Relaxed structures: Pm-3m HfIr3(110) on Fm-3m CdO(100)

3 cells of HfIr3(110) on 6 of CdO(100), with [1-11] along [011]; the film is strained by +3.8% and −2.1% in the plane and −0.2% along its normal. The learned potential PET-MAD placed the film on the substrate, for up to three pairs of terminations. DFT then relaxed up to 6 Å on each side of the interface, with the rest of the substrate held and the rest of the film rigid, and the same atoms of each slab alone.

The strained slab of Pm-3m HfIr3(110) alone (15 Hf and 45 Ir atoms), relaxed in r2SCAN+rVV10:
60
Lattice="6.6548 0 0 0 9.9822 0 0 0 25.6" pbc="T T F"
Hf 0.523 1.631 6.707
Ir 4.959 3.294 6.747
Hf 2.741 4.959 6.707
Ir 0.523 6.622 6.746
Hf 4.959 8.286 6.707
Ir 2.741 9.949 6.746
Ir 4.948 0.789 7.916
Ir 2.753 2.471 7.917
Ir 0.512 4.117 7.916
Ir 4.971 5.798 7.917
Ir 2.73 7.444 7.916
Ir 0.535 9.126 7.917
Ir 0.524 1.63 9.329
Ir 2.742 4.958 9.329
Ir 4.96 8.285 9.329
Hf 4.96 3.295 9.4
Hf 0.523 6.622 9.4
Hf 2.742 9.95 9.4
Ir 4.966 0.797 10.751
Ir 2.737 2.464 10.751
Ir 0.529 4.124 10.751
Ir 4.955 5.792 10.751
Ir 2.747 7.452 10.751
Ir 0.518 9.119 10.751
Hf 0.524 1.631 12.128
Ir 4.96 3.295 12.128
Hf 2.742 4.958 12.128
Ir 0.524 6.622 12.128
Hf 4.96 8.285 12.128
Ir 2.742 9.95 12.128
Ir 4.96 0.8 13.513
Ir 2.742 2.462 13.514
Ir 0.523 4.127 13.513
Ir 4.96 5.789 13.514
Ir 2.741 7.455 13.513
Ir 0.524 9.117 13.514
Ir 0.524 1.631 14.889
Hf 4.958 3.297 14.904
Ir 2.742 4.958 14.889
Hf 0.521 6.624 14.904
Ir 4.96 8.286 14.889
Hf 2.739 9.951 14.904
Ir 4.959 0.779 16.274
Ir 2.741 2.483 16.276
Ir 0.522 4.107 16.274
Ir 4.959 5.811 16.276
Ir 2.741 7.434 16.274
Ir 0.523 9.138 16.276
Hf 0.52 1.637 17.647
Hf 2.738 4.964 17.647
Hf 4.956 8.291 17.647
Ir 4.958 3.299 17.741
Ir 0.522 6.627 17.741
Ir 2.74 9.954 17.741
Ir 4.97 0.802 18.906
Ir 2.738 2.454 18.904
Ir 0.533 4.129 18.906
Ir 4.956 5.782 18.904
Ir 2.752 7.457 18.906
Ir 0.52 9.109 18.904

The interface (60 Cd, 15 Hf, 45 Ir and 60 O atoms), relaxed in r2SCAN+rVV10:
180
Lattice="6.6548 0 0 0 9.9822 0 0 0 50.4" pbc="T T F"
Cd 1.665 1.662 7.386
Cd 4.992 1.662 7.386
O 0 3.326 7.378
O 3.327 3.326 7.378
Cd 1.665 4.989 7.386
Cd 4.992 4.989 7.386
O 0 6.654 7.378
O 3.327 6.654 7.378
Cd 1.665 8.317 7.386
Cd 4.992 8.317 7.386
O 0 9.981 7.378
O 3.327 9.981 7.378
O 1.66 1.662 9.722
O 4.987 1.662 9.722
Cd 3.325 3.325 9.709
Cd 6.652 3.325 9.709
O 1.66 4.989 9.722
O 4.987 4.989 9.722
Cd 3.325 6.652 9.709
Cd 6.652 6.652 9.709
O 1.66 8.317 9.722
O 4.987 8.317 9.722
Cd 3.325 9.98 9.709
Cd 6.652 9.98 9.709
O 0 0 12.05
O 3.327 0 12.05
Cd 1.664 1.664 12.05
Cd 4.991 1.664 12.05
O 0 3.327 12.05
O 3.327 3.327 12.05
Cd 1.664 4.991 12.05
Cd 4.991 4.991 12.05
O 0 6.655 12.05
O 3.327 6.655 12.05
Cd 1.664 8.319 12.05
Cd 4.991 8.319 12.05
Cd 0 0 14.402
Cd 3.327 0 14.402
O 1.664 1.664 14.402
O 4.991 1.664 14.402
Cd 0 3.327 14.402
Cd 3.327 3.327 14.402
O 1.664 4.991 14.402
O 4.991 4.991 14.402
Cd 0 6.655 14.402
Cd 3.327 6.655 14.402
O 1.664 8.319 14.402
O 4.991 8.319 14.402
O 0 0 16.755
O 3.327 0 16.755
Cd 1.664 1.664 16.755
Cd 4.991 1.664 16.755
O 0 3.327 16.755
O 3.327 3.327 16.755
Cd 1.664 4.991 16.755
Cd 4.991 4.991 16.755
O 0 6.655 16.755
O 3.327 6.655 16.755
Cd 1.664 8.319 16.755
Cd 4.991 8.319 16.755
Cd 0 0 19.108
Cd 3.327 0 19.108
O 1.664 1.664 19.108
O 4.991 1.664 19.108
Cd 0 3.327 19.108
Cd 3.327 3.327 19.108
O 1.664 4.991 19.108
O 4.991 4.991 19.108
Cd 0 6.655 19.108
Cd 3.327 6.655 19.108
O 1.664 8.319 19.108
O 4.991 8.319 19.108
O 0 0 21.461
O 3.327 0 21.461
Cd 1.664 1.664 21.461
Cd 4.991 1.664 21.461
O 0 3.327 21.461
O 3.327 3.327 21.461
Cd 1.664 4.991 21.461
Cd 4.991 4.991 21.461
O 0 6.655 21.461
O 3.327 6.655 21.461
Cd 1.664 8.319 21.461
Cd 4.991 8.319 21.461
Cd 0 0 23.814
Cd 3.327 0 23.814
O 1.664 1.664 23.814
O 4.991 1.664 23.814
Cd 0 3.327 23.814
Cd 3.327 3.327 23.814
O 1.664 4.991 23.814
O 4.991 4.991 23.814
Cd 0 6.655 23.814
Cd 3.327 6.655 23.814
O 1.664 8.319 23.814
O 4.991 8.319 23.814
Cd 1.702 1.688 26.125
Cd 4.952 1.657 26.145
Cd 1.662 4.992 26.072
Cd 4.989 4.992 26.147
Cd 1.622 8.296 26.124
Cd 5.027 8.328 26.144
O 0 0.037 26.193
O 3.378 3.315 26.232
O 6.595 3.273 26.199
O 3.383 6.712 26.197
O 6.6 6.669 26.233
O 3.323 9.948 26.193
O 1.661 4.993 28.25
Cd 0.026 0.159 28.438
Cd 0.082 3.296 28.424
Cd 3.237 6.692 28.421
Cd 3.296 9.827 28.439
O 1.68 1.644 28.574
Cd 3.325 3.418 28.616
Cd 6.65 6.567 28.616
O 1.639 8.344 28.574
O 4.754 1.599 28.801
O 4.985 4.995 28.821
O 5.22 8.388 28.798
Ir 3.956 0.958 30.747
Ir 1.697 2.392 30.682
Ir 1.61 7.602 30.683
Ir 6.003 9.035 30.745
Ir 6.01 4.246 30.785
Ir 3.945 5.754 30.79
Ir 1.651 0.008 31.971
Hf 6.127 1.692 32.044
Ir 3.851 3.336 32.042
Hf 1.65 4.998 31.979
Ir 6.106 6.662 32.043
Hf 3.832 8.308 32.046
Ir 3.875 0.818 33.406
Ir 1.661 2.525 33.395
Ir 6.096 4.155 33.422
Ir 3.861 5.843 33.423
Ir 1.642 7.473 33.395
Ir 6.083 9.18 33.406
Hf 1.652 0.008 34.779
Ir 6.086 1.671 34.787
Hf 3.871 3.333 34.806
Ir 1.651 4.999 34.777
Hf 6.087 6.665 34.806
Ir 3.872 8.327 34.787
Ir 3.87 0.839 36.179
Ir 1.651 2.504 36.178
Ir 6.088 4.166 36.179
Ir 3.869 5.832 36.178
Ir 1.652 7.494 36.179
Ir 6.088 9.159 36.178
Ir 1.652 0.008 37.564
Hf 6.088 1.671 37.564
Ir 3.87 3.336 37.564
Hf 1.652 4.999 37.564
Ir 6.088 6.663 37.564
Hf 3.87 8.326 37.564
Ir 3.878 0.839 38.956
Ir 1.643 2.502 38.954
Ir 6.096 4.167 38.956
Ir 3.862 5.829 38.954
Ir 1.66 7.494 38.956
Ir 6.08 9.156 38.954
Hf 1.649 0.01 40.303
Hf 3.867 3.337 40.303
Hf 6.085 6.664 40.303
Ir 6.088 1.671 40.362
Ir 1.652 4.998 40.362
Ir 3.87 8.326 40.362
Ir 3.86 0.829 41.773
Ir 1.661 2.511 41.772
Ir 6.078 4.157 41.773
Ir 3.879 5.839 41.772
Ir 1.642 7.484 41.773
Ir 6.097 9.166 41.772
Ir 1.65 0.006 42.964
Hf 6.085 1.672 42.994
Ir 3.868 3.334 42.964
Hf 1.649 5 42.994
Ir 6.087 6.661 42.964
Hf 3.867 8.327 42.994

The strained slab of Pm-3m HfIr3(110) alone (15 Hf and 45 Ir atoms), relaxed in r2SCAN+rVV10:
60
Lattice="6.6548 0 0 0 9.9822 0 0 0 25.6" pbc="T T F"
Ir 3.889 0.835 6.712
Ir 1.626 2.511 6.713
Ir 6.107 4.162 6.712
Ir 3.845 5.838 6.713
Ir 1.671 7.49 6.712
Ir 6.063 9.166 6.713
Ir 1.647 0.012 7.877
Ir 3.865 3.339 7.877
Ir 6.083 6.667 7.877
Hf 6.082 1.676 7.953
Hf 1.646 5.003 7.953
Hf 3.864 8.331 7.953
Ir 3.864 0.827 9.333
Ir 1.648 2.521 9.333
Ir 6.083 4.154 9.333
Ir 3.866 5.848 9.333
Ir 1.646 7.482 9.333
Ir 6.085 9.176 9.333
Hf 1.647 0.011 10.705
Ir 6.084 1.673 10.711
Hf 3.866 3.338 10.705
Ir 1.647 5.001 10.711
Hf 6.084 6.665 10.705
Ir 3.865 8.328 10.711
Ir 3.866 0.841 12.089
Ir 1.647 2.507 12.088
Ir 6.084 4.169 12.089
Ir 3.865 5.834 12.088
Ir 1.647 7.496 12.089
Ir 6.083 9.162 12.088
Ir 1.647 0.011 13.474
Hf 6.084 1.674 13.474
Ir 3.866 3.338 13.474
Hf 1.648 5.001 13.474
Ir 6.084 6.666 13.474
Hf 3.866 8.329 13.474
Ir 3.874 0.842 14.866
Ir 1.639 2.504 14.864
Ir 6.092 4.169 14.866
Ir 3.857 5.832 14.864
Ir 1.656 7.496 14.866
Ir 6.076 9.159 14.864
Hf 1.645 0.012 16.213
Hf 3.863 3.34 16.213
Hf 6.081 6.667 16.213
Ir 6.084 1.673 16.273
Ir 1.648 5.001 16.273
Ir 3.866 8.328 16.273
Ir 3.856 0.832 17.683
Ir 1.657 2.514 17.682
Ir 6.074 4.159 17.683
Ir 3.875 5.841 17.682
Ir 1.637 7.486 17.683
Ir 6.093 9.169 17.682
Ir 1.646 0.009 18.875
Hf 6.081 1.675 18.904
Ir 3.864 3.336 18.875
Hf 1.645 5.002 18.904
Ir 6.082 6.664 18.875
Hf 3.863 8.329 18.904
